Relaxed structures: SnO on MoS2

In the stack, the two sheets are strained by up to about 3% to share a cell.

The stack (Mo18O22S36Sn22), relaxed in r2SCAN+rVV10:
98
Lattice="8.4012 0 0 3.4804 18.5964 0 0 0 23.1247" pbc="T T F"
S 6.598 0.343 6.996
S 1.191 1.378 6.995
S 4.184 2.41 6.995
S 7.179 3.444 6.994
S 1.772 4.478 6.995
S 4.767 5.512 6.994
S 7.759 6.544 6.997
S 2.352 7.577 6.999
S 5.345 8.61 7
S 8.34 9.639 7
S 2.934 10.673 6.996
S 5.926 11.708 6.993
S 8.918 12.743 6.99
S 3.511 13.777 6.992
S 6.507 14.811 6.995
S 9.5 15.842 7
S 4.093 16.874 7
S 7.086 17.908 6.999
Mo 7.727 11.363 8.549
Mo 10.72 12.396 8.545
Mo 5.312 13.43 8.548
Mo 8.398 0 8.556
Mo 2.989 1.033 8.554
Mo 5.983 2.067 8.553
Mo 8.979 3.101 8.553
Mo 3.573 4.132 8.552
Mo 6.567 5.164 8.552
Mo 9.56 6.198 8.555
Mo 4.152 7.231 8.559
Mo 7.145 8.264 8.561
Mo 10.14 9.298 8.56
Mo 4.733 10.332 8.557
Mo 8.305 14.463 8.554
Mo 11.3 15.496 8.559
Mo 5.893 16.53 8.561
Mo 8.886 17.564 8.559
S 6.596 0.35 10.112
S 1.186 1.382 10.109
S 4.179 2.41 10.113
S 7.178 3.444 10.116
S 1.775 4.478 10.114
S 4.771 5.507 10.111
S 7.759 6.54 10.114
S 2.35 7.575 10.12
S 5.343 8.61 10.123
S 8.339 9.644 10.123
S 2.933 10.682 10.117
S 5.928 11.714 10.105
S 8.922 12.741 10.097
S 3.509 13.769 10.105
S 6.504 14.802 10.117
S 9.499 15.839 10.123
S 4.093 16.874 10.123
S 7.085 17.913 10.119
Sn 2.003 1.012 13.768
Sn 5.372 2.707 13.765
Sn 8.737 4.396 13.764
Sn 3.706 6.089 13.766
Sn 7.08 7.781 13.763
Sn 2.048 9.467 13.762
Sn 5.417 11.154 13.769
Sn 8.792 12.85 13.774
Sn 3.766 14.546 13.769
Sn 7.136 16.232 13.763
Sn 10.508 17.917 13.765
O 0.312 0.171 14.941
O 6.198 1.014 14.942
O 3.684 1.861 14.942
O 1.167 2.706 14.943
O 7.054 3.551 14.942
O 4.538 4.397 14.942
O 2.022 5.24 14.94
O 7.909 6.088 14.942
O 5.395 6.932 14.941
O 2.88 7.778 14.945
O 8.767 8.623 14.941
O 6.252 9.468 14.946
O 3.734 10.312 14.943
O 9.623 11.157 14.945
O 7.106 12.004 14.943
O 4.592 12.849 14.944
O 10.48 13.695 14.943
O 7.963 14.541 14.946
O 5.451 15.386 14.943
O 11.336 16.231 14.949
O 8.821 17.076 14.942
O 6.308 17.92 14.946
Sn 4.512 0.171 16.121
Sn 7.882 1.86 16.121
Sn 2.852 3.551 16.12
Sn 6.225 5.242 16.121
Sn 9.596 6.933 16.122
Sn 4.565 8.622 16.122
Sn 7.938 10.313 16.122
Sn 2.907 12.004 16.121
Sn 6.277 13.694 16.122
Sn 9.649 15.386 16.122
Sn 4.621 17.077 16.123
